Relaxed structures: P4/mbm Hf3Ge2(100) on Pm-3m Cu3Au(110)

3 cells of Hf3Ge2(100) on 4 of Cu3Au(110), with [001] along [001]; the film is strained by +1.1% and −0.9% in the plane and +0.0% along its normal. The learned potential PET-MAD placed the film on the substrate, for up to three pairs of terminations. DFT then relaxed up to 6 Å on each side of the interface, with the rest of the substrate held and the rest of the film rigid, and the same atoms of each slab alone.

The interface (20 Au, 60 Cu, 24 Ge and 36 Hf atoms), relaxed in r2SCAN+rVV10:
140
Lattice="3.726 0 0 0 21.0772 0 0 0 40.32" pbc="T T F"
Cu 3.724 0 7.135
Au 0.001 2.634 7.059
Cu 3.724 5.269 7.135
Au 0.001 7.903 7.059
Cu 3.724 10.538 7.135
Au 0.001 13.173 7.059
Cu 3.724 15.808 7.135
Au 0.001 18.442 7.059
Cu 1.863 1.32 8.321
Cu 1.863 3.95 8.319
Cu 1.863 6.589 8.321
Cu 1.863 9.22 8.319
Cu 1.863 11.858 8.321
Cu 1.863 14.489 8.319
Cu 1.863 17.128 8.321
Cu 1.863 19.758 8.319
Au 0.002 -0.001 9.692
Cu 3.716 2.634 9.67
Au 0.002 5.269 9.692
Cu 3.716 7.904 9.67
Au 0.002 10.538 9.692
Cu 3.716 13.173 9.67
Au 0.002 15.807 9.692
Cu 3.716 18.442 9.67
Cu 1.863 1.324 10.971
Cu 1.863 3.948 10.973
Cu 1.863 6.593 10.971
Cu 1.863 9.217 10.973
Cu 1.863 11.863 10.971
Cu 1.863 14.487 10.973
Cu 1.863 17.132 10.971
Cu 1.863 19.756 10.973
Cu 0 0 12.286
Au 0 2.635 12.286
Cu 0 5.269 12.286
Au 0 7.904 12.286
Cu 0 10.539 12.286
Au 0 13.173 12.286
Cu 0 15.808 12.286
Au 0 18.442 12.286
Cu 1.863 1.317 13.604
Cu 1.863 3.952 13.604
Cu 1.863 6.587 13.604
Cu 1.863 9.221 13.604
Cu 1.863 11.856 13.604
Cu 1.863 14.491 13.604
Cu 1.863 17.125 13.604
Cu 1.863 19.76 13.604
Au 0 0.035 14.911
Au 0 5.232 14.884
Cu 0 7.946 14.898
Cu 0 13.178 14.893
Cu 0 18.416 14.881
Cu 0 2.611 15.03
Au 0 10.548 14.964
Au 0 15.773 14.953
Cu 1.863 6.679 16.024
Cu 1.863 19.727 16.087
Cu 1.863 11.871 16.226
Cu 1.863 17.066 16.205
Cu 1.863 3.835 16.259
Cu 1.863 9.28 16.337
Cu 1.863 1.297 16.398
Cu 1.863 14.545 16.356
Cu 0 5.143 17.414
Cu 0 -0.001 17.547
Au 0 13.169 17.518
Au 0 18.382 17.476
Au 0 7.907 17.567
Cu 0 10.46 17.73
Cu 0 15.77 17.757
Au 0 2.546 17.872
Cu 1.863 6.373 18.344
Cu 1.863 19.755 18.497
Cu 1.863 4.077 18.8
Cu 1.863 11.598 18.75
Cu 1.863 17.19 18.786
Cu 1.863 1.103 19.326
Cu 1.863 14.806 19.308
Cu 1.863 8.646 19.363
Hf 0 6.066 20.091
Hf 0 12.954 20.166
Hf 0 20.143 20.161
Ge 0 15.73 20.791
Ge 0 1.69 20.948
Ge 0 8.737 20.984
Hf 1.863 17.809 21.328
Hf 1.863 3.703 21.353
Hf 1.863 10.733 21.355
Hf 1.863 0.266 22.424
Hf 1.863 7.289 22.406
Hf 1.863 14.287 22.363
Ge 0 5.16 22.689
Ge 0 12.17 22.744
Ge 0 19.214 22.714
Hf 0 2.555 23.629
Hf 0 16.593 23.577
Hf 0 9.573 23.657
Ge 0 6.983 24.55
Ge 0 14.026 24.537
Ge 0 21.04 24.557
Hf 1.863 4.867 24.835
Hf 1.863 18.908 24.836
Hf 1.863 11.907 24.859
Hf 1.863 1.358 25.972
Hf 1.863 8.384 25.972
Hf 1.863 15.409 25.972
Ge 0 3.468 26.259
Ge 0 10.494 26.259
Ge 0 17.52 26.259
Hf 0.003 6.071 27.18
Hf 0.003 13.096 27.18
Hf 0.003 20.122 27.18
Ge 0 1.648 28.105
Ge 0 8.674 28.105
Ge 0 15.7 28.105
Hf 1.863 3.765 28.391
Hf 1.863 10.791 28.391
Hf 1.863 17.817 28.391
Hf 1.863 0.249 29.551
Hf 1.863 7.275 29.551
Hf 1.863 14.301 29.551
Ge 3.725 5.168 29.814
Ge 3.725 12.194 29.814
Ge 3.725 19.219 29.814
Hf 3.723 2.555 30.673
Hf 3.723 9.581 30.673
Hf 3.723 16.607 30.673
Ge 3.725 6.968 31.74
Ge 3.725 13.994 31.74
Ge 3.725 21.02 31.74
Hf 1.86 4.812 31.927
Hf 1.86 11.838 31.927
Hf 1.86 18.864 31.927
Hf 1.86 1.54 32.888
Hf 1.86 8.566 32.888
Hf 1.86 15.591 32.888
Ge 3.724 3.404 33.322
Ge 3.724 10.43 33.322
Ge 3.724 17.455 33.322

The strained slab of P4/mbm Hf3Ge2(100) alone (24 Ge and 36 Hf atoms), relaxed in r2SCAN+rVV10:
60
Lattice="3.726 0 0 0 21.0772 0 0 0 26.88" pbc="T T F"
Hf 0.002 6.026 6.88
Hf 0.002 13.052 6.88
Hf 0.002 20.078 6.88
Ge 0.002 1.64 7.604
Ge 0.002 8.666 7.604
Ge 0.002 15.692 7.604
Hf 1.865 3.678 7.942
Hf 1.865 10.704 7.942
Hf 1.865 17.73 7.942
Hf 1.865 0.204 9.068
Hf 1.865 7.23 9.068
Hf 1.865 14.255 9.068
Ge 0.002 5.101 9.376
Ge 0.002 12.127 9.376
Ge 0.002 19.153 9.376
Hf 0.002 2.511 10.301
Hf 0.002 9.537 10.301
Hf 0.002 16.562 10.301
Ge 0.002 6.948 11.227
Ge 0.002 13.974 11.227
Ge 0.002 20.999 11.227
Hf 1.865 4.822 11.51
Hf 1.865 11.848 11.51
Hf 1.865 18.874 11.51
Hf 1.864 1.319 12.647
Hf 1.864 8.345 12.647
Hf 1.864 15.37 12.647
Ge 0.001 3.429 12.934
Ge 0.001 10.455 12.934
Ge 0.001 17.481 12.934
Hf 0.004 6.032 13.856
Hf 0.004 13.057 13.856
Hf 0.004 20.083 13.856
Ge 0.002 1.609 14.78
Ge 0.002 8.635 14.78
Ge 0.002 15.661 14.78
Hf 1.864 3.727 15.066
Hf 1.864 10.752 15.066
Hf 1.864 17.778 15.066
Hf 1.864 0.21 16.226
Hf 1.864 7.236 16.226
Hf 1.864 14.262 16.226
Ge 0.001 5.129 16.489
Ge 0.001 12.155 16.489
Ge 0.001 19.18 16.489
Hf 3.725 2.516 17.348
Hf 3.725 9.542 17.348
Hf 3.725 16.568 17.348
Ge 0 6.929 18.415
Ge 0 13.955 18.415
Ge 0 20.981 18.415
Hf 1.862 4.774 18.602
Hf 1.862 11.799 18.602
Hf 1.862 18.825 18.602
Hf 1.861 1.501 19.563
Hf 1.861 8.527 19.563
Hf 1.861 15.553 19.563
Ge 3.725 3.365 19.997
Ge 3.725 10.391 19.997
Ge 3.725 17.416 19.997

The interface (20 Au, 60 Cu, 24 Ge and 36 Hf atoms), relaxed in r2SCAN+rVV10:
140
Lattice="3.726 0 0 0 21.0772 0 0 0 40.32" pbc="T T F"
Au 0.001 2.634 7.014
Au 0.001 7.903 7.014
Au 0.001 13.173 7.014
Au 0.001 18.442 7.014
Cu 3.724 0 7.09
Cu 3.724 5.269 7.09
Cu 3.724 10.538 7.09
Cu 3.724 15.808 7.09
Cu 1.863 1.32 8.277
Cu 1.863 3.95 8.275
Cu 1.863 6.589 8.277
Cu 1.863 9.22 8.275
Cu 1.863 11.858 8.277
Cu 1.863 14.489 8.275
Cu 1.863 17.128 8.277
Cu 1.863 19.758 8.275
Au 0.002 -0.001 9.648
Cu 3.716 2.634 9.626
Au 0.002 5.269 9.648
Cu 3.716 7.904 9.626
Au 0.002 10.538 9.648
Cu 3.716 13.173 9.626
Au 0.002 15.807 9.648
Cu 3.716 18.442 9.626
Cu 1.863 1.324 10.927
Cu 1.863 3.948 10.929
Cu 1.863 6.593 10.927
Cu 1.863 9.217 10.929
Cu 1.863 11.863 10.927
Cu 1.863 14.487 10.929
Cu 1.863 17.132 10.927
Cu 1.863 19.756 10.929
Cu 0 0 12.242
Au 0 2.635 12.242
Cu 0 5.269 12.242
Au 0 7.904 12.242
Cu 0 10.539 12.242
Au 0 13.173 12.242
Cu 0 15.808 12.242
Au 0 18.442 12.242
Cu 1.863 1.317 13.56
Cu 1.863 3.952 13.56
Cu 1.863 6.587 13.56
Cu 1.863 9.221 13.56
Cu 1.863 11.856 13.56
Cu 1.863 14.491 13.56
Cu 1.863 17.125 13.56
Cu 1.863 19.76 13.56
Cu 0 13.19 14.838
Au 0 0.006 14.872
Cu 0 2.627 14.876
Au 0 5.312 14.851
Au 0 10.513 14.934
Au 0 15.826 14.856
Cu 0 18.447 14.887
Cu 0 7.936 14.986
Cu 1.863 3.891 16.038
Cu 1.863 11.929 16.058
Cu 1.863 19.733 16.118
Cu 1.863 1.272 16.206
Cu 1.863 6.68 16.18
Cu 1.863 14.594 16.178
Cu 1.863 17.154 16.167
Cu 1.863 9.258 16.365
Cu 0 5.222 17.418
Au 3.725 13.342 17.444
Au 0 2.488 17.541
Cu 3.725 0.025 17.558
Cu 3.725 15.861 17.552
Au 3.725 18.47 17.563
Cu 3.725 10.572 17.651
Au 3.725 7.98 17.836
Cu 1.863 3.857 18.393
Cu 1.863 12.049 18.418
Cu 1.862 6.314 18.597
Cu 1.862 20.021 18.554
Cu 1.863 16.979 18.663
Cu 1.862 14.612 18.942
Cu 1.863 1.391 19.273
Cu 1.862 8.662 19.666
Ge 1.862 11.043 20.385
Hf 3.725 13.061 20.427
Ge 1.862 18.484 20.384
Ge 1.862 4.548 20.472
Hf 3.725 6.509 20.548
Hf 3.725 20.483 20.48
Hf 3.725 16.885 21.515
Hf 3.725 2.948 21.573
Hf 3.725 9.818 21.746
Ge 1.862 14.717 21.657
Ge 1.862 0.819 21.851
Ge 1.862 7.75 22.036
Hf 1.862 12.201 22.873
Hf 1.862 19.29 22.886
Hf 1.861 5.218 22.96
Ge 1.862 2.6 23.744
Ge 1.862 16.633 23.699
Ge 1.862 9.621 23.821
Hf 3.725 14.522 23.905
Hf 3.725 0.503 24.004
Hf 3.725 7.515 24.103
Hf 3.724 3.994 25.183
Hf 3.725 11.04 25.198
Hf 3.725 18.042 25.156
Ge 1.861 6.13 25.48
Ge 1.861 13.156 25.48
Ge 1.861 20.181 25.48
Hf 1.864 1.706 26.401
Hf 1.864 8.732 26.401
Hf 1.864 15.758 26.401
Ge 1.861 4.31 27.325
Ge 1.861 11.335 27.325
Ge 1.861 18.361 27.325
Hf 3.724 6.427 27.612
Hf 3.724 13.453 27.612
Hf 3.724 20.478 27.612
Hf 3.723 2.911 28.725
Hf 3.723 9.936 28.725
Hf 3.723 16.962 28.725
Ge 1.861 0.798 29.02
Ge 1.861 7.823 29.02
Ge 1.861 14.849 29.02
Hf 1.858 5.224 29.941
Hf 1.858 12.249 29.941
Hf 1.858 19.275 29.941
Ge 1.86 2.632 30.853
Ge 1.86 9.658 30.853
Ge 1.86 16.684 30.853
Hf 3.723 0.5 31.174
Hf 3.723 7.526 31.174
Hf 3.723 14.552 31.174
Hf 3.723 4.037 32.257
Hf 3.723 11.063 32.257
Hf 3.723 18.089 32.257
Ge 1.858 6.071 32.618
Ge 1.858 13.097 32.618
Ge 1.858 20.123 32.618
Hf 1.858 1.676 33.373
Hf 1.858 8.702 33.373
Hf 1.858 15.727 33.373

The strained slab of P4/mbm Hf3Ge2(100) alone (24 Ge and 36 Hf atoms), relaxed in r2SCAN+rVV10:
60
Lattice="3.726 0 0 0 21.0772 0 0 0 26.88" pbc="T T F"
Ge 1.861 4.405 6.845
Ge 1.861 11.431 6.845
Ge 1.861 18.457 6.845
Hf 3.724 6.25 7.319
Hf 3.724 13.276 7.319
Hf 3.724 20.302 7.319
Hf 3.724 3.021 8.248
Hf 3.724 10.047 8.248
Hf 3.724 17.073 8.248
Ge 1.861 0.858 8.445
Ge 1.861 7.884 8.445
Ge 1.861 14.91 8.445
Hf 1.861 5.283 9.52
Hf 1.861 12.309 9.52
Hf 1.861 19.334 9.52
Ge 1.861 2.662 10.38
Ge 1.861 9.688 10.38
Ge 1.861 16.713 10.38
Hf 3.724 0.56 10.637
Hf 3.724 7.586 10.637
Hf 3.724 14.611 10.637
Hf 3.724 4.056 11.808
Hf 3.724 11.081 11.808
Hf 3.724 18.107 11.808
Ge 1.861 6.193 12.103
Ge 1.861 13.219 12.103
Ge 1.861 20.244 12.103
Hf 1.863 1.77 13.024
Hf 1.863 8.795 13.024
Hf 1.863 15.821 13.024
Ge 1.861 4.373 13.948
Ge 1.861 11.399 13.948
Ge 1.861 18.424 13.948
Hf 3.724 6.49 14.234
Hf 3.724 13.516 14.234
Hf 3.724 20.541 14.234
Hf 3.723 2.974 15.348
Hf 3.723 9.999 15.348
Hf 3.723 17.025 15.348
Ge 1.861 0.861 15.643
Ge 1.861 7.886 15.643
Ge 1.861 14.912 15.643
Hf 1.858 5.287 16.564
Hf 1.858 12.313 16.564
Hf 1.858 19.338 16.564
Ge 1.86 2.695 17.476
Ge 1.86 9.721 17.476
Ge 1.86 16.747 17.476
Hf 3.723 0.563 17.797
Hf 3.723 7.589 17.797
Hf 3.723 14.615 17.797
Hf 3.722 4.101 18.88
Hf 3.722 11.126 18.88
Hf 3.722 18.152 18.88
Ge 1.858 6.135 19.241
Ge 1.858 13.16 19.241
Ge 1.858 20.186 19.241
Hf 1.858 1.739 19.996
Hf 1.858 8.765 19.996
Hf 1.858 15.791 19.996
